Relaxed surfaces of Bi3Ga5O12 (Ia-3d)

Miller indices refer to the conventional cell with roughly a = 12.5 Å. A slab's termination, or an adsorbate's site, needn't be the most stable one. Unless it was free, the lattice is the bulk crystal's, which may come from another functional.

A (210) slab (48 Bi, 80 Ga and 192 O atoms), relaxed in r2SCAN+rVV10 with the first 130 atoms held:
320
Lattice="12.4966 0 0 0 27.9433 0 0 0 25.4731" pbc="T T F"
O 2.734 6.741 10.627
O 3.514 20.712 10.627
O 10.651 3.2 10.722
O 4.97 12.516 10.726
O 8.094 17.172 10.722
O 1.279 26.487 10.726
Bi 0 11.177 10.782
Ga 6.248 11.177 10.782
Ga 0 25.149 10.782
Bi 6.248 25.149 10.782
O 10.021 10.75 11.004
O 8.724 24.721 11.004
O 0.649 8.859 11.052
O 11.218 13.213 11.075
O 5.6 22.831 11.052
O 7.527 27.185 11.075
O 5.6 9.557 11.401
O 0.649 23.529 11.401
Bi 3.124 2.096 11.48
Ga 9.372 2.096 11.48
O 6.638 4.155 11.489
Ga 1.562 5.589 11.48
Bi 4.686 5.589 11.48
Ga 7.81 5.589 11.48
Bi 10.935 5.589 11.48
O 6.638 7.022 11.472
Bi 3.124 9.082 11.48
Ga 9.372 9.082 11.48
Ga 3.124 12.574 11.48
Ga 9.372 12.574 11.48
Bi 3.124 16.067 11.48
Ga 9.372 16.067 11.48
O 12.107 18.126 11.489
Bi 1.562 19.56 11.48
Ga 4.686 19.56 11.48
Bi 7.81 19.56 11.48
Ga 10.935 19.56 11.48
O 12.107 20.994 11.472
Bi 3.124 23.053 11.48
Ga 9.372 23.053 11.48
Ga 3.124 26.546 11.48
Ga 9.372 26.546 11.48
O 5.6 1.62 11.559
O 0.649 15.592 11.559
O 0.649 2.318 11.908
O 7.527 11.936 11.886
O 5.6 16.29 11.908
O 11.218 25.907 11.886
O 10.021 0.428 11.957
O 8.724 14.399 11.957
Bi 0 0 12.179
Ga 6.248 0 12.179
O 10.651 7.977 12.239
O 1.279 12.633 12.235
Ga 0 13.972 12.179
Bi 6.248 13.972 12.179
O 8.094 21.949 12.239
O 4.97 26.605 12.235
O 2.734 4.437 12.334
O 3.514 18.408 12.334
O 0.39 6.442 12.632
O 5.858 20.414 12.632
O 2.476 0.079 12.654
O 3.773 14.051 12.654
O 8.094 9.138 12.819
O 3.514 11.169 12.841
O 10.651 23.109 12.819
O 2.734 25.141 12.841
O 8.982 5.597 12.914
O 4.403 7.628 12.936
Ga 0 8.383 12.877
Ga 6.248 8.383 12.877
O 9.762 19.569 12.914
O 1.845 21.6 12.936
Ga 0 22.355 12.877
Ga 6.248 22.355 12.877
O 8.724 2.715 13.101
O 12.107 10.324 13.123
O 10.021 16.687 13.101
O 6.638 24.295 13.123
O 9.762 12.329 13.421
O 8.982 26.301 13.421
O 11.218 4.133 13.52
O 1.845 8.789 13.516
O 7.527 18.104 13.52
O 4.403 22.76 13.516
Ga 0 2.794 13.576
Bi 6.248 2.794 13.576
Bi 0 16.766 13.576
Ga 6.248 16.766 13.576
O 6.897 0.476 13.847
O 3.773 2.367 13.798
O 11.848 14.448 13.847
O 2.476 16.338 13.798
O 4.97 4.83 13.869
O 1.279 18.802 13.869
O 11.848 1.174 14.196
O 6.897 15.146 14.196
Ga 3.124 0.699 14.275
Bi 9.372 0.699 14.275
Ga 3.124 4.191 14.275
Ga 9.372 4.191 14.275
Ga 3.124 7.684 14.275
Bi 9.372 7.684 14.275
O 5.858 9.744 14.283
Bi 1.562 11.177 14.275
Ga 4.686 11.177 14.275
Bi 7.81 11.177 14.275
Ga 10.935 11.177 14.275
O 5.858 12.611 14.266
Ga 3.124 14.67 14.275
Bi 9.372 14.67 14.275
Ga 3.124 18.163 14.275
Ga 9.372 18.163 14.275
Ga 3.124 21.656 14.275
Bi 9.372 21.656 14.275
O 0.39 23.715 14.283
Ga 1.562 25.149 14.275
Bi 4.686 25.149 14.275
Ga 7.81 25.149 14.275
Bi 10.935 25.149 14.275
O 0.39 26.583 14.266
O 6.897 7.209 14.354
O 11.848 21.181 14.354
O 1.279 3.553 14.68
O 11.848 7.907 14.702
O 4.97 17.524 14.68
O 6.897 21.878 14.702
O 2.476 6.016 14.751
O 3.773 19.988 14.751
O 11.107 11.25 6.728
O 7.638 25.221 6.728
O 1.82 10.378 7.224
O 4.428 24.349 7.224
O 3.591 0.408 7.378
O 6.816 13.21 7.443
O 2.657 14.379 7.378
O 11.929 27.182 7.443
O 10.03 8.287 7.456
Ga 0.218 11.054 7.485
O 8.715 22.259 7.456
Ga 6.03 25.026 7.485
O 10.183 5.459 7.607
O 8.562 19.431 7.607
O 2.748 5.301 7.935
Bi 12.328 5.476 7.915
O 4.299 11.691 7.908
Ga 6.064 11.705 7.93
O 3.5 19.272 7.935
Bi 6.417 19.448 7.915
Ga 0.185 25.677 7.93
O 1.949 25.662 7.908
O 9.749 1.284 8.019
O 7.524 6.831 8.029
Bi 9.813 10.217 8.047
O 8.996 15.255 8.019
O 11.221 20.802 8.029
Bi 8.932 24.189 8.047
O 1.246 7.461 8.316
O 5.002 21.432 8.316
O 11.812 3.367 8.356
Ga 6.418 5.467 8.376
O 6.933 17.339 8.356
Ga 12.327 19.438 8.376
Bi 1.88 0.197 8.495
O 6.873 3.811 8.546
Ga 3.041 10.457 8.526
Bi 4.368 14.169 8.495
O 11.872 17.783 8.546
Ga 3.207 24.429 8.526
Bi 9.603 3.483 8.564
Ga 9.427 6.928 8.573
Bi 9.142 17.455 8.564
Ga 9.318 20.9 8.573
Ga 4.78 0 8.673
Ga 10.99 0.149 8.745
Ga 1.468 13.972 8.673
Ga 7.755 14.121 8.745
Bi 7.966 0.147 8.833
Ga 3.03 3.845 8.85
Ga 3.001 7.014 8.758
O 0.433 12.458 8.759
Bi 10.779 14.118 8.833
Ga 3.218 17.816 8.85
Ga 3.247 20.986 8.758
O 5.816 26.43 8.759
O 5.984 1.308 8.877
O 11.864 9.906 8.9
O 0.264 15.28 8.877
O 6.881 23.877 8.9
O 3.719 8.774 9.029
O 2.529 22.745 9.029
O 6.883 10.647 9.114
O 11.862 24.619 9.114
O 5.016 6.32 9.176
O 1.233 20.291 9.176
O 1.932 2.468 9.314
O 4.316 16.44 9.314
Ga 0.053 8.254 9.4
Ga 6.196 22.225 9.4
O 11.345 6.847 9.517
Bi 6.507 8.288 9.47
O 7.4 20.818 9.517
Bi 12.238 22.259 9.47
O 8.963 13.016 9.635
O 9.782 26.987 9.635
O 12.187 0.895 9.937
O 8.674 8.348 9.942
O 6.558 14.867 9.937
O 10.071 22.319 9.942
Ga 6.286 2.76 10.019
Ga 12.459 16.732 10.019
O 3.451 0.008 10.098
Ga 0.001 2.797 10.051
O 4.383 3.594 10.053
O 9.009 5.563 10.103
O 2.798 13.979 10.098
Ga 6.247 16.769 10.051
O 1.865 17.566 10.053
O 9.736 19.535 10.103
O 8.087 1.941 10.21
O 10.658 15.912 10.21
O 0.519 4.711 10.256
O 2.539 11.041 10.295
O 5.73 18.683 10.256
O 3.71 25.012 10.295
Ga 6.174 5.614 14.99
Ga 0.074 19.585 14.99
Bi 12.467 5.631 15.088
O 9.734 10.035 15.117
Bi 6.277 19.602 15.088
O 9.011 24.007 15.117
O 1.918 13.595 15.17
O 4.331 27.567 15.17
O 7.538 4.391 15.306
O 11.207 18.362 15.306
O 10.015 5.712 15.475
O 12.024 11.998 15.533
O 8.73 19.684 15.475
O 6.721 25.97 15.533
O 1.796 0.835 15.574
O 9.603 2.791 15.598
O 4.452 14.807 15.574
O 9.142 16.762 15.598
Ga 6.306 0.039 15.748
O 3.506 11.252 15.65
O 8.106 13.106 15.75
Ga 6.264 13.934 15.716
Ga 12.439 14.01 15.748
O 2.742 25.223 15.65
O 10.639 27.078 15.75
Ga 12.481 27.906 15.716
O 5.95 1.957 15.874
O 0.299 15.929 15.874
O 3.569 8.308 16.019
O 2.679 22.279 16.019
O 3.441 3.967 16.202
O 2.808 17.939 16.202
Bi 6.107 8.408 16.282
O 1.191 9.854 16.319
Bi 0.141 22.38 16.282
O 5.057 23.826 16.319
O 8.145 0.263 16.39
O 5.272 6.296 16.426
Ga 0.006 8.41 16.372
O 10.6 14.234 16.39
O 0.976 20.267 16.426
Ga 6.243 22.382 16.372
Ga 11.084 2.847 16.554
Ga 7.661 16.818 16.554
O 0.917 6.891 16.829
O 8.687 7.941 16.834
O 7.532 10.366 16.761
O 5.331 20.863 16.829
O 10.058 21.913 16.834
O 11.213 24.338 16.761
Bi 1.559 2.602 16.85
O 12.103 4.244 16.882
Bi 3.112 6.184 16.923
Ga 9.543 12.873 16.851
Bi 4.689 16.573 16.85
O 6.642 18.216 16.882
Bi 3.136 20.155 16.923
Ga 9.202 26.844 16.851
O 12.047 1.4 16.97
Ga 4.716 2.77 17.013
Ga 9.188 6.209 17.035
Ga 9.509 9.743 16.993
Ga 3.113 10.01 16.991
O 6.698 15.372 16.97
Ga 1.533 16.741 17.013
Ga 9.556 20.181 17.035
Ga 9.236 23.715 16.993
Ga 3.136 23.982 16.991
O 5.615 12.904 17.205
Bi 2.85 13.381 17.243
O 0.633 26.876 17.205
Bi 3.398 27.352 17.243
Bi 7.683 3.242 17.306
Bi 11.062 17.214 17.306
O 11.216 9.12 17.444
Ga 6.083 11.25 17.412
O 0.678 13.385 17.448
O 7.529 23.092 17.444
Ga 0.166 25.222 17.412
O 5.57 27.357 17.448
O 3.491 1.595 17.674
O 4.912 9.89 17.697
O 2.757 15.567 17.674
O 1.337 23.862 17.697
Bi 0.136 11.266 17.78
O 9.867 11.434 17.799
Bi 6.113 25.237 17.78
O 8.878 25.406 17.799
O 5.814 3.805 17.988
O 0.434 17.776 17.988
O 8.657 4.971 18.125
O 10.088 18.942 18.125
O 2.306 11.167 18.207
O 3.943 25.139 18.207

A (211) slab (24 Bi, 40 Ga and 96 O atoms), relaxed in r2SCAN+rVV10 with the first 66 atoms held:
160
Lattice="10.8224 0 0 0 17.6729 0 0 0 25.24" pbc="T T F"
O 4.822 11.674 10.931
O 10.233 14.835 10.931
Bi 0.902 2.209 10.995
Ga 3.607 4.418 10.995
Ga 9.019 4.418 10.995
Bi 6.313 6.627 10.995
Bi 0.902 11.046 10.995
Ga 3.607 13.255 10.995
Ga 9.019 13.255 10.995
Bi 6.313 15.464 10.995
O 7.804 11.674 11.06
O 2.393 14.835 11.06
O 10.357 0.183 11.615
Bi 8.117 1.105 11.633
Bi 2.706 7.732 11.633
O 4.945 8.654 11.615
Ga 8.117 9.941 11.633
Ga 2.706 16.568 11.633
O 3.142 2.655 11.802
O 8.553 6.182 11.802
O 9.906 9.571 11.934
O 4.495 16.939 11.934
O 10.684 4.235 12.078
O 5.273 4.601 12.078
O 2.393 12.408 12.332
O 7.804 14.101 12.332
O 5.877 1.581 12.422
O 8.102 3.389 12.437
O 2.691 5.447 12.437
O 0.466 7.256 12.422
O 10.233 12.52 12.396
O 4.822 13.989 12.396
O 1.665 9.683 12.846
O 7.076 16.827 12.846
Ga 6.313 3.314 12.908
Ga 0.902 5.523 12.908
Bi 6.313 12.15 12.908
Bi 0.902 14.359 12.908
O 7.076 9.866 13.163
O 1.665 16.644 13.163
O 0.916 1.763 13.376
O 6.327 7.073 13.376
Ga 0 0 13.546
Ga 5.411 0 13.546
Ga 2.706 2.209 13.546
Ga 8.117 6.627 13.546
Ga 0 8.836 13.546
Ga 5.411 8.836 13.546
Ga 2.706 11.046 13.546
Ga 8.117 15.464 13.546
O 4.495 10.6 13.716
O 9.906 15.909 13.716
O 9.157 1.029 13.929
O 3.746 7.807 13.929
O 3.746 0.846 14.246
Bi 9.921 3.314 14.184
Bi 4.509 5.523 14.184
O 9.157 7.99 14.246
Ga 9.921 12.15 14.184
Ga 4.509 14.359 14.184
O 6 3.684 14.696
O 0.589 5.153 14.696
O 10.357 10.417 14.67
O 8.131 12.226 14.655
O 2.72 14.284 14.655
O 4.945 16.092 14.67
O 6.963 3.499 7.374
O 1.552 5.338 7.374
O 9.874 3.641 7.523
O 4.463 5.195 7.523
Bi 2.95 3.848 7.633
Bi 8.362 4.988 7.633
O 8.784 0.686 7.735
O 3.373 8.15 7.735
O 8.243 11.549 7.768
O 2.831 14.96 7.768
Ga 9.774 2.052 8.372
Ga 4.362 6.784 8.372
O 8.906 8.959 8.489
Ga 9.665 10.722 8.526
Ga 4.254 15.787 8.526
O 3.495 17.551 8.489
Ga 7.395 0.039 8.634
Ga 1.984 8.797 8.634
O 0.779 1.611 8.701
O 6.191 7.226 8.701
O 0.565 9.954 8.686
O 5.976 16.556 8.686
Ga 1.703 0.019 8.803
Ga 7.114 8.817 8.803
Bi 6.655 12.389 8.807
Bi 1.244 14.12 8.807
Ga 6.338 3.323 9.038
Ga 0.927 5.513 9.038
O 5.88 10.122 8.972
O 0.469 16.388 8.972
O 6.678 1.544 9.638
O 4.584 3.317 9.642
O 9.995 5.52 9.642
O 1.267 7.293 9.638
O 2.051 4.193 9.807
O 7.463 4.643 9.807
O 10.116 12.064 9.785
O 2.3 12.547 9.763
O 7.712 13.963 9.763
O 4.705 14.446 9.785
O 9.431 2.61 10.228
O 4.019 6.227 10.228
O 2.843 9.542 10.155
O 8.254 16.967 10.155
Ga 4.628 9.998 10.316
Ga 10.04 16.512 10.316
Bi 4.491 1.135 10.356
Bi 9.902 7.701 10.356
O 2.174 0.348 10.665
O 7.586 8.488 10.665
O 3.15 3.458 14.87
O 8.561 5.379 14.87
O 6.267 0.748 15.173
O 0.856 8.088 15.173
O 5.403 13.075 15.152
O 10.815 13.434 15.152
O 2.134 11.516 15.266
O 7.545 14.993 15.266
Ga 8.13 1.049 15.485
Ga 2.719 7.788 15.485
O 0.378 0.066 15.569
O 5.79 8.77 15.569
Bi 8.032 10.139 15.692
Bi 2.62 16.37 15.692
Ga 7.289 4.34 15.82
Ga 1.877 4.497 15.82
Bi 4.547 1.973 15.989
Bi 9.958 6.864 15.989
O 8.309 2.847 16.057
O 2.897 5.989 16.057
Bi 4.558 11.039 16.127
Bi 9.969 15.47 16.127
Ga 7.167 13.226 16.168
Ga 1.756 13.283 16.168
Ga 1.175 1.457 16.348
Ga 6.586 7.379 16.348
O 0.744 3.193 16.463
O 6.155 5.644 16.463
O 2.996 9.163 16.616
Bi 0.954 10.176 16.561
Bi 6.365 16.333 16.561
O 8.407 17.346 16.616
O 6.67 11.466 16.776
O 1.259 15.044 16.776
O 2.823 1.069 16.929
O 8.234 7.768 16.929
O 3.382 12.788 17.223
O 8.794 13.722 17.223
O 9.376 10.646 17.344
O 3.965 15.863 17.344
O 0.815 12.248 17.524
Ga 9.848 12.352 17.504
Ga 4.437 14.158 17.504
O 6.226 14.261 17.524

A (310) slab (36 Bi, 60 Ga and 144 O atoms), relaxed in r2SCAN+rVV10 with the first 101 atoms held:
240
Lattice="12.4966 0 0 -6.2483 19.7589 0 0 0 27.6992" pbc="T T F"
O 7.527 0.575 11.643
Bi 3.124 3.458 11.641
Ga 9.372 3.458 11.641
O -1.845 9.388 11.56
Bi 0 18.277 11.641
Ga 6.248 18.277 11.641
O 3.514 12.632 11.705
O 5.6 2.998 11.787
O 2.476 17.885 11.922
O 0.649 3.738 12.033
O 8.094 10.618 11.97
Ga 3.124 0 12.135
Ga 9.372 0 12.135
Ga 0 9.879 12.135
Ga 6.248 9.879 12.135
O -0.39 11.835 12.104
O -2.734 13.863 12.115
O 2.734 5.896 12.155
O 0.39 7.924 12.167
O -0.649 16.021 12.237
O 10.021 1.874 12.349
O 4.403 9.141 12.3
O 6.897 16.761 12.484
Bi 0 1.482 12.629
Ga 6.248 1.482 12.629
O 8.982 7.127 12.566
Bi -3.124 16.301 12.629
Ga 3.124 16.301 12.629
O 4.97 19.184 12.627
O 1.845 10.371 12.71
O 4.97 0.165 12.874
O 5.858 14.262 12.912
O 2.476 1.627 13.089
Ga -1.562 12.843 13.123
Bi 1.562 12.843 13.123
Ga 4.686 12.843 13.123
Bi 7.81 12.843 13.123
O 8.724 4.3 13.158
O 5.858 11.425 13.334
O -1.279 5.763 13.373
O 1.845 15.315 13.536
Ga 0 4.446 13.617
Bi 6.248 4.446 13.617
O 4.97 6.503 13.619
Ga 3.124 9.385 13.617
Bi 9.372 9.385 13.617
O -3.514 18.56 13.681
O 6.897 8.926 13.763
O 3.773 4.054 13.898
O 4.403 16.546 13.946
O -0.649 9.666 14.009
O 8.982 0.032 14.091
Ga 3.124 5.928 14.111
Ga 9.372 5.928 14.111
O -2.734 11.824 14.131
O -0.39 13.851 14.143
Ga 0 15.807 14.111
Ga 6.248 15.807 14.111
O 0.39 17.763 14.08
O 6.897 2.189 14.213
O 2.476 7.802 14.325
O -4.403 15.069 14.276
O -0.649 2.929 14.46
O 3.514 13.054 14.542
Ga 3.124 2.47 14.605
Bi 9.372 2.47 14.605
O 1.279 5.353 14.603
Bi 0 7.41 14.605
Ga 6.248 7.41 14.605
O -1.845 16.299 14.686
O 7.527 6.093 14.85
O 0.39 0.43 14.888
O 10.021 7.555 15.065
O 3.773 10.228 15.134
Ga -4.686 18.771 15.099
Bi -1.562 18.771 15.099
Ga 1.562 18.771 15.099
Bi 4.686 18.771 15.099
O 1.279 11.69 15.349
O 6.638 17.353 15.31
O 4.403 1.484 15.512
Ga 0 10.373 15.593
Bi 6.248 10.373 15.593
O 7.527 12.43 15.595
Ga -3.124 15.313 15.593
Bi 3.124 15.313 15.593
O 9.762 4.729 15.657
O 5.6 14.854 15.739
O 1.845 2.715 15.922
O 8.724 9.981 15.874
O 0.649 15.594 15.985
O 6.638 0.02 16.119
Ga 0 1.976 16.087
Ga 6.248 1.976 16.087
O 5.858 3.932 16.055
O 3.514 5.959 16.067
Ga -3.124 11.855 16.087
Ga 3.124 11.855 16.087
O 2.734 17.751 16.107
O 5.6 8.117 16.189
O 10.651 1.237 16.252
O 10.216 6.452 7.153
O 7.652 7.722 7.495
Bi -0.213 6.289 7.639
O 2.784 6.188 7.695
O 1.202 8.472 7.732
Bi -3.126 11.321 7.769
O 3.416 0.756 7.853
O 12.033 0.127 8.045
O -0.918 10.827 8.023
Ga 6.688 6.351 8.141
O 7.27 11.726 8.236
O -0.718 4.289 8.345
Ga 9.395 7.693 8.26
Ga 2.867 7.94 8.297
O 9.682 2.116 8.361
O 3.905 9.498 8.427
Bi 9.567 4.196 8.534
O 6.943 4.676 8.471
O -4.438 18.152 8.627
Bi 6.116 9.312 8.698
Ga -0.056 9.356 8.674
Ga 3.016 4.856 8.816
O 5.272 7.257 8.835
Bi 1.515 0.511 8.859
O 9.048 9.56 8.942
O -1.199 7.904 8.969
Ga 10.977 1.071 9.121
O 5.809 2.336 9.119
Ga 4.521 0.966 9.242
O 2.381 12.299 9.254
Bi 7.567 1.119 9.359
O 1.901 3.656 9.524
O 4.979 13.659 9.55
Bi 0.141 12.311 9.635
Ga 6.347 12.376 9.654
O -1.261 14.356 9.725
Ga -3.36 17.39 9.72
O -0.426 19.468 9.723
O 8.932 6.713 9.797
O -2.714 12.024 9.775
Bi 3.197 17.548 9.765
O 4.414 4.786 9.991
O 0.913 16.795 10.005
Ga 0.044 3.883 10.084
Ga 6.235 3.928 10.099
O 0.389 5.903 10.107
O 2.718 7.854 10.191
Ga 3.162 13.71 10.247
O -3.719 15.676 10.229
O 3.509 19.687 10.203
O -0.48 2.059 10.33
O 0.641 10.134 10.258
Ga -3.018 13.9 10.282
O 5.306 17.441 10.306
O 8.052 3.131 10.389
Bi 3.141 10.439 10.38
O 5.602 10.84 10.454
Ga -3.118 10.361 10.631
Ga 0.037 15.336 10.629
O 3.457 1.272 10.741
O 10.536 4.479 10.651
O 7.562 13.334 10.72
Bi 6.074 15.305 10.695
O 6.726 8.446 10.882
O 1.283 13.969 10.951
O 3.68 15.455 11.038
Bi -1.578 6.798 11.106
Ga 1.52 6.88 11.179
Bi 4.672 6.917 11.16
Ga 7.779 6.934 11.201
O -2.513 18.061 11.191
O 6.623 5.517 11.352
O -4.961 19.519 11.441
Bi 3.191 8.208 16.436
O 0.819 8.915 16.388
O -2.559 13.748 16.441
O -1.269 11.332 16.527
Bi 0.073 13.303 16.491
Ga 6.233 13.339 16.508
O -3.546 19.097 16.47
Ga 9.344 8.346 16.633
O 8.116 2.325 16.755
Bi 1.575 4.712 16.943
O -0.346 6.415 16.888
O 4.988 12.023 16.894
O -0.327 3.613 17.105
Ga 4.759 4.92 17.125
Ga -1.543 4.964 17.108
O 2.503 13.53 17.058
O -3.738 16.253 17.117
Bi 7.992 5.119 17.212
O -1.254 17.692 17.314
Ga 9.246 1.108 17.424
O 8.02 7.392 17.447
Ga 0.003 16.348 17.548
Bi 6.421 16.423 17.455
O 5.069 18.328 17.552
Bi 3.365 1.638 17.674
O -1.738 8.731 17.719
O 2.848 10.634 17.674
O 0.61 1.211 17.778
O 5.536 1.615 17.889
O 3.509 3.829 17.924
Ga 6.239 7.807 17.945
Ga 0.027 7.97 17.868
Ga -3.148 17.981 17.922
Ga 2.936 17.732 17.997
O 6.541 9.767 18.131
O -3.525 11.889 18.058
O 6.867 14.063 18.131
O 3.679 15.973 18.063
O 5.812 6.016 18.153
Ga -6.047 19.35 18.177
O -0.818 14.871 18.335
O 9.739 5.133 18.407
O 1.794 7.179 18.46
O 1.183 17.323 18.492
O 2.735 19.531 18.531
Bi -0.215 19.366 18.596
O 0.589 12.167 18.694
Bi -2.943 14.026 18.671
O -4.941 17.999 18.694
Ga 2.909 14.397 18.757
O 4.498 8.391 18.917
Bi -1.713 10.49 19.04
Ga 1.479 10.641 18.979
O -2.342 19.267 19.012
Bi 4.583 10.629 19.064
Ga 7.812 10.758 19.109
O 0.287 9.261 19.221
Ga 5.919 13.292 19.443
Ga 2.758 8.202 19.527
O 4.188 13.379 19.63
Ga 0.039 13.697 19.656
O 9.026 9.727 19.897
O 1.562 14.551 19.951
O 6.735 11.87 20.108
O -1.629 13.1 20.088
O 2.678 9.868 20.257
